Relaxed structures from a DFT study of the 180° domain wall on (10-10) in wurtzite Al0.167Ga0.833N

They can include metastable forms and reference structures, such as a clean host or a free molecule. Learned potentials proposed many of the starting structures, and made any amorphous part.

The alloy with the wall at one place (Al18Ga90N108), relaxed in r2SCAN+rVV10:
216
Lattice="10.2906 0 0.0039 0 9.4913 -0.0004 0.0087 1.5825 24.7459" pbc="T T T"
N 7.947 5.416 0.933
N 2.854 2.292 0.973
Ga 4.835 2.284 0.975
N 7.963 2.319 0.987
Ga 9.947 2.288 0.983
N 2.842 5.446 0.968
Ga 4.824 5.448 0.982
Ga 9.94 5.444 0.973
N 2.893 8.608 0.981
Al 4.802 8.614 0.961
N 7.984 8.61 0.968
Ga 9.955 8.614 0.976
Ga 2.232 0.702 1.847
N 5.411 0.662 1.839
Ga 7.352 0.705 1.84
Ga 2.21 3.869 1.849
Al 7.38 3.879 1.845
Ga 7.354 7.017 1.836
N 5.413 7.071 1.832
N 0.295 0.703 1.854
N 0.265 3.87 1.895
N 5.492 3.867 1.858
N 0.285 7.027 1.852
Ga 2.225 7.03 1.85
N 8.014 3.91 3.647
N 2.842 0.706 3.701
Ga 4.786 0.7 3.685
N 7.991 0.702 3.678
Ga 9.933 0.71 3.69
N 2.865 3.873 3.683
Ga 4.804 3.873 3.682
Al 9.916 3.873 3.682
N 2.853 7.022 3.693
Ga 4.798 7.026 3.683
N 7.973 6.991 3.692
Ga 9.92 7.019 3.689
N 0.253 2.331 4.564
Ga 2.208 2.3 4.6
N 5.428 2.286 4.593
Ga 7.376 2.306 4.575
N 0.26 5.408 4.567
Ga 2.209 5.443 4.608
N 5.479 5.449 4.595
Al 7.38 5.437 4.581
N 0.272 8.608 4.59
Ga 2.218 8.604 4.61
N 5.418 8.611 4.604
Ga 7.364 8.604 4.591
N 2.827 2.328 6.448
Ga 4.78 2.291 6.423
N 8 2.293 6.413
Ga 9.945 2.299 6.42
Ga 4.779 5.448 6.414
N 7.992 5.442 6.372
Ga 9.946 5.442 6.42
Ga 4.778 8.607 6.432
N 7.998 8.61 6.426
Ga 9.942 8.604 6.431
N 2.82 5.447 6.462
N 2.829 8.571 6.459
N 0.274 0.708 7.33
Ga 2.219 0.707 7.338
N 5.414 0.705 7.335
Ga 7.361 0.71 7.33
N 0.326 3.869 7.338
Al 2.224 3.88 7.345
N 5.419 3.874 7.343
Ga 7.364 3.873 7.332
N 0.327 7.023 7.327
Al 2.223 7.014 7.344
N 5.418 7.021 7.345
Ga 7.362 7.017 7.322
N 2.825 3.902 9.14
N 2.814 6.989 9.145
N 2.857 0.71 9.17
Ga 4.801 0.71 9.175
N 7.972 0.741 9.178
Ga 9.923 0.708 9.165
N 7.988 3.839 9.176
Ga 4.783 3.872 9.177
Ga 9.946 3.873 9.169
Ga 4.771 7.019 9.173
N 8.005 7.018 9.152
Ga 9.956 7.018 9.163
N 0.278 2.281 10.078
Ga 2.215 2.301 10.068
N 5.468 2.293 10.079
Al 7.364 2.292 10.06
N 0.337 5.447 10.077
Al 2.233 5.441 10.068
Ga 7.35 5.442 10.07
N 5.401 5.451 10.132
N 0.269 8.617 10.074
Ga 2.212 8.604 10.056
N 5.416 8.602 10.079
Ga 7.36 8.61 10.055
N 7.993 2.291 11.844
N 2.845 2.322 11.915
Ga 4.789 2.297 11.912
Ga 9.938 2.284 11.921
N 2.878 5.407 11.862
Ga 9.955 5.447 11.91
Al 4.776 5.45 11.923
N 8.019 5.45 11.898
N 2.855 8.614 11.891
Ga 4.793 8.597 11.924
N 7.995 8.603 11.892
Ga 9.935 8.614 11.922
N 0.329 3.865 12.768
Al 2.242 3.878 12.77
N 5.396 3.907 12.775
Ga 7.379 3.864 12.765
N 0.276 7.032 12.791
Ga 2.253 7.009 12.762
N 5.371 6.986 12.822
Ga 7.369 7.024 12.783
N 0.241 10.193 12.837
Ga 2.232 10.203 12.777
N 5.409 10.197 12.786
Ga 7.388 10.202 12.762
Ga 0.372 3.859 14.709
N 2.36 3.872 14.655
Ga 5.492 3.875 14.717
N 7.472 3.857 14.704
Ga 0.36 7.047 14.728
N 2.332 7.027 14.699
Al 5.507 7.03 14.709
N 7.421 7.04 14.726
Al 0.371 10.186 14.717
N 2.282 10.191 14.72
Ga 5.499 10.185 14.722
N 7.475 10.195 14.697
N 10.054 2.248 15.578
Ga 2.942 2.286 15.578
N 4.881 2.283 15.604
Ga 8.111 2.278 15.586
Ga 2.965 5.447 15.577
Ga 8.088 5.45 15.578
N 10.026 5.447 15.593
N 4.905 5.487 15.585
Ga 2.946 8.612 15.588
N 4.891 8.574 15.58
Ga 8.107 8.619 15.588
N 10.057 8.653 15.628
N 7.497 2.24 17.444
Ga 0.372 2.262 17.43
N 2.314 2.282 17.422
Ga 5.543 2.275 17.434
N 2.328 5.448 17.418
N 7.473 5.449 17.424
Ga 0.385 5.454 17.425
Ga 5.53 5.454 17.429
Al 0.366 8.627 17.428
N 2.261 8.613 17.417
Ga 5.539 8.614 17.423
N 7.487 8.655 17.441
Ga 2.957 3.862 18.331
N 4.904 3.861 18.339
Ga 8.098 3.86 18.334
N 10.041 3.863 18.331
Ga 2.942 7.043 18.332
N 4.89 7.038 18.336
Ga 8.106 7.041 18.329
N 10.058 7.069 18.31
Ga 2.932 10.183 18.34
N 4.878 10.19 18.338
Al 8.113 10.188 18.341
N 10.022 10.154 18.365
N 7.475 10.188 20.122
Ga 0.381 3.856 20.162
N 2.328 3.862 20.166
Ga 5.525 3.858 20.18
N 7.471 3.866 20.17
Ga 0.388 7.045 20.153
Ga 5.514 7.043 20.173
N 7.463 7.036 20.16
N 2.339 7.069 20.184
Al 0.374 10.187 20.152
N 2.279 10.158 20.182
Ga 5.524 10.189 20.172
N 10.055 2.242 21.053
Ga 2.957 2.266 21.068
N 4.907 2.274 21.125
Ga 8.104 2.274 21.067
N 4.898 5.449 21.081
Ga 2.957 5.457 21.069
Ga 8.101 5.456 21.075
N 10.045 5.453 21.065
Al 2.941 8.622 21.068
N 4.838 8.621 21.085
Ga 8.11 8.614 21.07
N 10.054 8.649 21.055
Ga 0.378 2.28 22.904
N 2.313 2.281 22.905
Al 5.521 2.276 22.921
N 7.41 2.282 22.892
N 2.305 5.448 22.902
Ga 5.537 5.445 22.919
Ga 0.368 5.45 22.91
N 7.477 5.489 22.92
Ga 0.382 8.614 22.901
N 2.329 8.617 22.861
Ga 5.525 8.623 22.917
N 7.469 8.572 22.913
N 4.929 3.832 23.774
Ga 2.944 3.866 23.781
Ga 8.054 3.869 23.785
N 10.032 3.862 23.789
Ga 2.934 7.035 23.776
N 4.905 7.031 23.792
Al 8.086 7.031 23.793
N 9.999 7.036 23.775
Ga 2.95 10.19 23.784
N 4.945 10.229 23.821
Ga 8.062 10.189 23.774
N 10.042 10.193 23.787

The alloy with the wall at one place (Al18Ga90N108), relaxed in r2SCAN+rVV10:
216
Lattice="10.2906 0 -0.0047 0 9.4913 -0.0005 -0.0119 1.5823 24.7462" pbc="T T T"
N 2.82 5.445 0.949
N 2.801 8.61 0.9
N 2.868 2.289 0.964
Al 4.783 2.286 0.953
N 7.97 2.285 0.964
Ga 9.941 2.297 0.981
Ga 4.795 5.436 0.97
N 8.016 5.448 0.971
Al 9.927 5.442 0.968
Ga 4.789 8.619 0.951
N 7.959 8.61 0.961
Ga 9.938 8.605 0.975
Ga 2.211 0.7 1.824
N 5.384 0.738 1.825
Ga 7.327 0.704 1.833
N 5.408 3.826 1.826
Ga 2.187 3.867 1.831
Ga 7.352 3.871 1.848
N 0.246 6.988 1.839
Ga 2.189 7.031 1.82
N 5.411 7.032 1.843
Ga 7.35 7.022 1.847
N 0.277 0.703 1.853
N 0.235 3.908 1.882
N 2.825 0.703 3.672
Ga 4.767 0.706 3.676
N 7.967 0.701 3.672
Ga 9.91 0.709 3.677
N 2.836 3.872 3.666
Ga 4.778 3.871 3.674
N 8.009 3.904 3.695
Al 9.909 3.879 3.675
N 2.825 7.02 3.666
Ga 4.773 7.018 3.683
N 7.956 6.991 3.702
Ga 9.903 7.007 3.68
N 0.237 2.327 4.556
Ga 2.189 2.293 4.581
N 5.406 2.288 4.59
Ga 7.353 2.299 4.583
N 0.225 5.407 4.613
Ga 2.179 5.44 4.588
N 5.466 5.444 4.59
Al 7.369 5.439 4.596
N 0.25 8.605 4.58
Ga 2.195 8.607 4.579
N 5.397 8.609 4.589
Ga 7.342 8.604 4.588
N 2.803 2.324 6.429
Ga 4.759 2.292 6.419
N 7.985 2.287 6.417
Ga 9.929 2.303 6.404
N 2.82 5.409 6.425
Ga 4.771 5.447 6.414
N 8.016 5.444 6.382
Al 9.922 5.437 6.407
N 2.824 8.607 6.414
Ga 4.77 8.602 6.427
N 7.969 8.611 6.425
Ga 9.914 8.601 6.413
N 0.253 0.705 7.321
Ga 2.195 0.709 7.319
N 5.396 0.705 7.325
Ga 7.338 0.71 7.328
N 0.287 3.906 7.31
Al 2.188 3.871 7.316
N 5.412 3.871 7.33
Ga 7.35 3.872 7.324
N 0.242 6.986 7.302
Ga 2.192 7.016 7.32
Ga 7.338 7.013 7.318
N 5.388 7.019 7.375
N 2.827 3.863 9.097
Ga 9.912 3.869 9.15
N 2.887 7.03 9.143
N 2.848 0.704 9.152
Ga 4.783 0.697 9.17
N 7.961 0.74 9.174
Ga 9.903 0.705 9.156
N 7.965 3.833 9.18
Ga 4.771 3.875 9.167
Al 4.775 7.022 9.171
N 7.982 7.023 9.158
Ga 9.917 7.023 9.151
N 0.243 2.284 10.04
Ga 2.216 2.29 10.024
N 5.443 2.289 10.026
Al 7.354 2.283 10.048
N 0.255 5.447 10.038
Ga 2.234 5.447 10.02
Ga 7.345 5.44 10.041
N 0.248 8.612 10.035
Ga 2.228 8.606 10.031
N 5.381 8.572 10.027
Ga 7.363 8.619 10.038
N 5.35 5.482 10.07
N 7.476 2.244 11.934
Ga 0.306 2.276 11.979
N 2.288 2.288 11.962
Ga 5.482 2.286 11.966
Ga 0.325 5.446 11.972
N 2.299 5.445 11.96
N 7.38 5.443 11.984
Al 5.473 5.451 11.956
Ga 0.307 8.62 11.98
N 2.286 8.609 11.971
Ga 5.465 8.604 11.969
N 7.45 8.654 11.984
Ga 2.927 3.865 12.843
N 4.874 3.899 12.825
Ga 8.045 3.852 12.84
Ga 2.924 7.026 12.846
N 4.865 6.991 12.834
Ga 8.045 7.033 12.838
N 9.982 7.025 12.85
N 4.839 10.195 12.85
Al 8.062 10.203 12.84
N 9.98 3.869 12.85
Ga 2.9 10.197 12.852
N 9.955 10.194 12.894
N 7.461 10.236 14.645
N 7.447 3.822 14.7
Ga 0.334 3.852 14.688
N 2.278 3.861 14.681
Ga 5.5 3.864 14.675
Ga 0.344 7.035 14.687
N 2.288 7.028 14.691
Ga 5.489 7.027 14.681
N 7.431 7.032 14.683
Al 0.318 10.2 14.681
N 2.213 10.2 14.68
Ga 5.511 10.198 14.676
N 9.966 2.246 15.573
Ga 2.901 2.275 15.601
N 4.845 2.281 15.579
Al 8.061 2.273 15.583
Ga 2.912 5.439 15.605
N 4.858 5.442 15.592
Ga 8.056 5.44 15.591
N 10.003 5.446 15.592
Ga 2.901 8.63 15.594
N 4.852 8.62 15.581
Ga 8.065 8.629 15.577
N 10.018 8.649 15.567
Ga 0.35 2.277 17.41
Ga 5.476 2.283 17.416
N 7.432 2.276 17.369
Ga 0.352 5.443 17.426
Ga 5.478 5.437 17.429
N 7.422 5.445 17.425
Ga 0.351 8.62 17.414
Ga 5.475 8.622 17.421
N 7.421 8.619 17.407
N 2.302 8.654 17.448
N 2.308 2.282 17.46
N 2.302 5.406 17.455
Al 2.907 3.848 18.34
N 4.803 3.857 18.334
Ga 8.058 3.853 18.321
N 10.002 3.857 18.328
Ga 2.913 7.033 18.335
N 4.857 7.03 18.335
Ga 8.057 7.037 18.329
N 10.005 7.034 18.32
Al 2.906 10.208 18.342
N 4.805 10.2 18.337
Ga 8.055 10.197 18.332
N 9.999 10.195 18.335
N 2.317 3.82 20.142
N 2.308 10.233 20.139
Ga 0.358 3.857 20.163
Ga 5.465 3.85 20.164
N 7.414 3.856 20.15
Ga 0.328 7.038 20.166
N 2.272 7.035 20.167
Ga 5.496 7.032 20.166
N 7.448 7.068 20.176
Ga 0.347 10.191 20.17
Ga 5.473 10.204 20.168
N 7.429 10.16 20.174
Al 2.916 2.278 21.064
N 4.816 2.284 21.12
Ga 8.052 2.275 21.07
N 9.997 2.284 21.079
Ga 2.917 5.436 21.052
N 4.859 5.446 21.076
Ga 8.06 5.448 21.055
N 10.005 5.442 21.068
Ga 2.913 8.629 21.062
N 4.85 8.611 21.07
Al 8.056 8.616 21.063
N 9.953 8.616 21.077
N 7.429 8.61 22.85
N 2.306 2.245 22.864
Ga 0.358 2.28 22.918
Al 5.458 2.286 22.909
N 7.347 2.281 22.889
Ga 0.337 5.447 22.918
N 2.276 5.437 22.887
Ga 5.483 5.433 22.919
N 7.421 5.448 22.892
Ga 0.337 8.612 22.918
Ga 5.484 8.621 22.906
N 2.281 8.656 22.905
N 4.826 10.226 23.749
Ga 2.904 3.848 23.766
N 4.894 3.828 23.815
Ga 8.021 3.853 23.773
N 10.006 3.859 23.789
Ga 2.884 7.039 23.759
N 4.863 7.031 23.781
Ga 8.044 7.035 23.775
N 10.033 7.028 23.833
Al 2.91 10.199 23.764
Ga 8.018 10.197 23.766
N 9.994 10.198 23.786

The alloy with the wall at one place (Al18Ga90N108), relaxed in r2SCAN+rVV10:
216
Lattice="10.2906 0 0 0 9.4913 0 -0.0232 1.5811 24.7463" pbc="T T T"
N 2.821 5.446 0.946
N 2.803 8.611 0.899
N 2.87 2.29 0.961
Al 4.785 2.286 0.952
N 7.972 2.285 0.962
Ga 9.943 2.298 0.984
Ga 4.797 5.437 0.969
N 8.017 5.449 0.969
Al 9.928 5.443 0.97
Ga 4.791 8.62 0.951
N 7.961 8.61 0.959
Ga 9.94 8.605 0.977
Ga 2.213 0.701 1.82
N 5.386 0.739 1.825
Ga 7.328 0.705 1.831
N 5.41 3.827 1.825
Ga 2.188 3.868 1.827
Ga 7.352 3.872 1.845
N 0.247 6.989 1.836
Ga 2.191 7.032 1.816
N 5.413 7.033 1.842
Ga 7.351 7.023 1.845
N 0.278 0.704 1.85
N 0.237 3.909 1.879
N 2.827 0.705 3.67
Ga 4.77 0.707 3.678
N 7.969 0.701 3.671
Ga 9.913 0.709 3.68
N 2.838 3.872 3.663
Ga 4.78 3.871 3.675
N 8.009 3.905 3.693
Al 9.911 3.88 3.677
N 2.827 7.02 3.664
Ga 4.776 7.018 3.685
N 7.957 6.992 3.7
Ga 9.906 7.009 3.683
N 0.24 2.327 4.55
Ga 2.189 2.294 4.574
N 5.405 2.289 4.592
Ga 7.35 2.299 4.575
N 0.225 5.409 4.608
Ga 2.177 5.44 4.579
N 5.466 5.444 4.59
Al 7.366 5.44 4.589
N 0.251 8.605 4.578
Ga 2.194 8.608 4.569
N 5.399 8.61 4.588
Ga 7.34 8.604 4.581
N 2.815 2.329 6.426
Ga 4.762 2.294 6.432
N 7.996 2.288 6.409
Ga 9.929 2.301 6.408
N 2.83 5.406 6.417
Ga 4.772 5.446 6.423
N 8.021 5.447 6.378
Al 9.917 5.441 6.411
N 2.837 8.607 6.404
Ga 4.775 8.603 6.434
N 7.978 8.608 6.421
Ga 9.915 8.6 6.423
N 0.248 0.706 7.286
Ga 2.224 0.71 7.283
N 5.391 0.706 7.303
Ga 7.371 0.71 7.301
N 0.279 3.906 7.264
Al 2.193 3.873 7.29
N 5.408 3.871 7.311
Ga 7.382 3.872 7.299
N 0.229 6.986 7.274
Ga 2.215 7.014 7.277
N 5.375 7.02 7.347
Ga 7.364 7.014 7.298
Ga 0.31 0.707 9.227
N 2.289 0.702 9.222
Ga 5.47 0.699 9.239
N 7.452 0.741 9.243
N 7.461 3.829 9.245
Ga 0.318 3.866 9.214
N 2.309 3.871 9.171
Ga 5.479 3.876 9.247
Ga 0.317 7.026 9.22
N 2.292 7.028 9.213
Al 5.485 7.023 9.231
N 7.393 7.029 9.246
Ga 2.91 2.293 10.09
N 4.844 2.287 10.119
Al 8.059 2.282 10.106
N 9.949 2.289 10.106
Ga 2.934 5.445 10.086
Ga 8.047 5.442 10.115
N 9.984 5.446 10.112
N 4.886 5.486 10.136
Ga 2.925 8.608 10.095
N 4.87 8.572 10.092
Ga 8.048 8.621 10.109
N 9.985 8.609 10.11
N 7.467 2.244 11.912
Ga 0.328 2.278 11.942
N 2.272 2.288 11.928
Ga 5.512 2.285 11.942
Ga 0.353 5.446 11.939
N 2.292 5.445 11.926
N 7.377 5.444 11.948
Al 5.485 5.452 11.935
Ga 0.338 8.62 11.95
N 2.284 8.611 11.935
Ga 5.499 8.604 11.939
N 7.447 8.654 11.968
Ga 2.925 3.864 12.847
N 4.882 3.899 12.823
Ga 8.049 3.857 12.846
N 9.994 3.87 12.847
Ga 2.925 7.027 12.849
N 4.875 6.994 12.829
Ga 8.051 7.029 12.846
N 9.997 7.025 12.847
N 4.851 10.193 12.845
Ga 2.903 10.198 12.854
Al 8.064 10.203 12.85
N 9.966 10.194 12.888
N 7.463 10.237 14.646
N 7.45 3.823 14.699
Ga 0.333 3.852 14.679
N 2.28 3.861 14.679
Ga 5.499 3.864 14.67
Ga 0.344 7.035 14.679
N 2.29 7.029 14.688
Ga 5.489 7.028 14.674
N 7.434 7.032 14.683
Al 0.318 10.202 14.67
N 2.216 10.201 14.675
Ga 5.509 10.197 14.669
N 9.969 2.246 15.575
Ga 2.904 2.275 15.6
N 4.848 2.281 15.578
Al 8.065 2.274 15.584
Ga 2.917 5.439 15.604
N 4.861 5.443 15.591
Ga 8.061 5.44 15.594
N 10.007 5.447 15.595
Ga 2.905 8.63 15.593
N 4.855 8.62 15.58
Ga 8.07 8.63 15.578
N 10.022 8.65 15.569
Ga 0.352 2.277 17.406
Ga 5.479 2.283 17.414
N 7.435 2.277 17.368
Ga 0.355 5.444 17.423
Ga 5.48 5.438 17.427
N 7.425 5.446 17.425
Ga 0.353 8.621 17.41
Ga 5.478 8.622 17.419
N 7.424 8.62 17.407
N 2.305 8.655 17.445
N 2.31 2.283 17.458
N 2.304 5.407 17.452
Al 2.909 3.848 18.339
N 4.806 3.857 18.333
Ga 8.061 3.853 18.321
N 10.005 3.858 18.331
Ga 2.916 7.034 18.333
N 4.86 7.031 18.334
Ga 8.061 7.037 18.328
N 10.008 7.035 18.322
Al 2.909 10.208 18.34
N 4.808 10.2 18.336
Ga 8.058 10.198 18.331
N 10.002 10.196 18.337
N 2.32 3.82 20.14
N 7.416 3.857 20.149
N 2.31 10.234 20.136
Ga 0.36 3.857 20.161
Ga 5.467 3.851 20.163
Ga 0.33 7.039 20.164
N 2.275 7.036 20.165
Ga 5.499 7.032 20.165
N 7.451 7.069 20.175
Ga 0.35 10.192 20.168
Ga 5.475 10.205 20.166
N 7.431 10.161 20.172
Ga 2.919 5.436 21.05
Al 2.919 2.278 21.062
N 4.818 2.285 21.119
Ga 8.055 2.276 21.069
N 9.999 2.284 21.081
N 4.861 5.447 21.074
Ga 8.063 5.448 21.054
N 10.007 5.443 21.071
Ga 2.916 8.63 21.06
N 4.852 8.611 21.069
Al 8.058 8.617 21.062
N 9.955 8.616 21.08
N 7.431 8.61 22.848
N 2.308 2.246 22.862
Ga 0.36 2.281 22.916
Al 5.46 2.287 22.907
N 7.349 2.282 22.887
Ga 0.339 5.448 22.916
N 2.278 5.437 22.885
Ga 5.485 5.434 22.918
N 7.423 5.449 22.891
Ga 0.339 8.612 22.916
Ga 5.486 8.621 22.905
N 2.283 8.657 22.903
N 4.828 10.227 23.748
Ga 2.906 3.848 23.764
N 4.896 3.828 23.814
Ga 8.023 3.853 23.771
N 10.008 3.86 23.791
Ga 2.886 7.04 23.757
N 4.865 7.032 23.78
Ga 8.046 7.036 23.773
N 10.035 7.029 23.835
Al 2.913 10.199 23.763
Ga 8.02 10.198 23.765
N 9.996 10.198 23.788

The alloy with the wall at one place (Al18Ga90N108), relaxed in r2SCAN+rVV10:
216
Lattice="10.2906 0 0 0 9.4913 0 -0.0232 1.5811 24.7463" pbc="T T T"
N 2.811 8.611 0.907
N 2.878 2.291 0.97
Al 4.792 2.287 0.959
N 7.979 2.286 0.968
Ga 9.95 2.298 0.991
N 2.829 5.447 0.955
Ga 4.804 5.438 0.975
N 8.025 5.449 0.975
Al 9.936 5.443 0.978
Ga 4.799 8.62 0.957
N 7.968 8.61 0.966
Ga 9.947 8.606 0.984
Ga 2.221 0.701 1.83
N 5.394 0.739 1.831
Ga 7.337 0.705 1.838
N 5.418 3.828 1.831
Ga 2.196 3.868 1.837
N 0.255 6.989 1.844
Ga 2.199 7.032 1.827
N 5.421 7.033 1.848
N 0.286 0.704 1.859
N 0.245 3.909 1.887
Ga 7.361 3.872 1.852
Ga 7.36 7.023 1.852
N 2.834 0.704 3.679
Ga 4.776 0.707 3.681
N 7.976 0.702 3.676
Ga 9.919 0.71 3.687
N 2.845 3.873 3.672
Ga 4.787 3.872 3.678
N 8.018 3.905 3.699
Al 9.918 3.88 3.685
N 2.835 7.021 3.673
Ga 4.783 7.019 3.688
N 7.966 6.992 3.706
Ga 9.913 7.008 3.69
N 0.247 2.328 4.561
Ga 2.2 2.294 4.588
N 5.416 2.289 4.594
Ga 7.364 2.3 4.588
N 0.235 5.408 4.619
Ga 2.19 5.441 4.596
N 5.476 5.445 4.595
Al 7.379 5.44 4.601
N 0.259 8.606 4.586
Ga 2.205 8.608 4.587
N 5.407 8.61 4.593
Ga 7.352 8.605 4.593
N 2.813 2.326 6.436
Ga 4.768 2.293 6.421
N 7.995 2.288 6.421
Ga 9.938 2.304 6.413
N 2.83 5.41 6.433
Ga 4.78 5.447 6.417
N 8.027 5.445 6.386
Al 9.931 5.439 6.416
N 2.833 8.608 6.421
Ga 4.779 8.604 6.43
N 7.978 8.612 6.428
Ga 9.923 8.601 6.422
N 0.262 0.705 7.326
Ga 2.208 0.71 7.331
N 5.405 0.707 7.329
Ga 7.35 0.711 7.337
N 0.298 3.908 7.315
Al 2.202 3.872 7.329
N 5.423 3.872 7.335
Ga 7.364 3.873 7.332
N 0.253 6.987 7.309
Ga 2.206 7.017 7.336
Ga 7.352 7.015 7.327
N 5.398 7.02 7.377
N 2.827 3.863 9.113
N 2.845 0.705 9.162
Ga 4.79 0.703 9.167
N 7.963 0.739 9.181
Ga 9.914 0.705 9.159
N 7.971 3.835 9.182
Ga 4.782 3.873 9.165
Ga 9.928 3.871 9.153
N 2.888 7.032 9.159
Al 4.785 7.023 9.165
N 7.983 7.027 9.164
Ga 9.927 7.024 9.156
N 5.394 8.573 10.047
N 0.263 2.285 10.075
Ga 2.203 2.289 10.062
N 5.46 2.291 10.067
Al 7.353 2.285 10.07
N 0.281 5.449 10.075
Ga 2.224 5.447 10.063
Ga 7.33 5.442 10.068
N 5.374 5.484 10.095
N 0.264 8.612 10.073
Ga 2.211 8.609 10.067
Ga 7.34 8.619 10.07
N 7.955 2.247 11.867
N 2.858 2.28 11.896
Ga 4.799 2.289 11.903
Ga 9.903 2.277 11.91
N 2.9 5.443 11.896
N 7.998 5.446 11.895
Ga 9.931 5.449 11.908
Al 4.787 5.45 11.902
N 2.85 8.621 11.908
Ga 4.789 8.606 11.903
N 7.971 8.65 11.917
Ga 9.916 8.618 11.918
N 0.255 3.86 12.784
Ga 2.237 3.869 12.782
N 5.394 3.906 12.764
Ga 7.376 3.853 12.772
N 0.265 7.031 12.787
Ga 2.244 7.022 12.786
N 5.385 6.993 12.768
Ga 7.368 7.034 12.77
N 0.226 10.198 12.833
Ga 2.21 10.199 12.791
N 5.458 10.191 12.762
Al 7.366 10.203 12.779
N 7.465 3.823 14.718
Ga 0.311 3.85 14.724
N 2.288 3.862 14.722
Ga 5.477 3.865 14.707
Ga 0.326 7.038 14.725
N 2.303 7.029 14.731
Ga 5.466 7.028 14.71
N 7.445 7.034 14.707
Al 0.328 10.203 14.716
N 2.237 10.201 14.736
Ga 5.499 10.198 14.702
N 7.488 10.236 14.666
N 9.968 2.244 15.588
Ga 2.913 2.28 15.607
N 4.848 2.279 15.586
Al 8.074 2.273 15.575
Ga 2.919 5.439 15.608
N 4.856 5.443 15.604
Ga 8.058 5.439 15.583
N 9.997 5.447 15.606
Ga 2.915 8.627 15.6
N 4.855 8.623 15.589
Ga 8.075 8.632 15.569
N 10.018 8.653 15.582
Ga 0.363 2.278 17.422
Ga 5.49 2.283 17.427
N 7.442 2.277 17.369
Ga 0.362 5.444 17.437
Ga 5.489 5.438 17.441
N 7.43 5.446 17.427
Ga 0.363 8.622 17.425
Ga 5.489 8.623 17.432
N 7.432 8.62 17.408
N 2.317 2.284 17.471
N 2.309 5.407 17.464
N 2.312 8.654 17.459
Al 2.914 3.849 18.348
N 4.812 3.857 18.339
Ga 8.066 3.853 18.322
N 10.01 3.858 18.339
Ga 2.92 7.033 18.342
N 4.865 7.032 18.34
Ga 8.065 7.037 18.329
N 10.013 7.035 18.33
Al 2.915 10.209 18.349
N 4.815 10.201 18.343
Ga 8.064 10.198 18.333
N 10.009 10.196 18.346
N 2.326 3.821 20.15
N 2.317 10.234 20.146
Ga 0.367 3.858 20.17
Ga 5.474 3.851 20.171
N 7.423 3.857 20.153
Ga 0.337 7.04 20.172
N 2.281 7.036 20.175
Ga 5.506 7.033 20.172
N 7.458 7.069 20.18
Ga 0.357 10.192 20.177
Ga 5.483 10.205 20.174
N 7.438 10.161 20.177
Al 2.925 2.279 21.07
N 4.825 2.285 21.126
Ga 8.062 2.276 21.074
N 10.006 2.285 21.089
Ga 2.925 5.437 21.058
N 4.868 5.447 21.081
Ga 8.069 5.449 21.059
N 10.014 5.443 21.078
Ga 2.922 8.63 21.068
N 4.859 8.612 21.076
Al 8.065 8.617 21.067
N 9.962 8.617 21.087
N 2.315 2.246 22.87
Ga 0.367 2.281 22.923
Al 5.467 2.287 22.914
N 7.356 2.282 22.893
Ga 0.346 5.448 22.924
N 2.285 5.438 22.894
Ga 5.492 5.434 22.924
N 7.431 5.449 22.896
Ga 0.346 8.613 22.924
Ga 5.493 8.622 22.912
N 7.438 8.611 22.854
N 2.29 8.657 22.912
Ga 2.913 3.849 23.772
N 4.903 3.828 23.82
Ga 8.031 3.853 23.777
N 10.015 3.86 23.799
Ga 2.893 7.04 23.765
N 4.872 7.032 23.786
Ga 8.053 7.036 23.779
N 10.043 7.029 23.843
Al 2.919 10.2 23.771
N 4.835 10.227 23.755
Ga 8.027 10.198 23.771
N 10.003 10.199 23.796
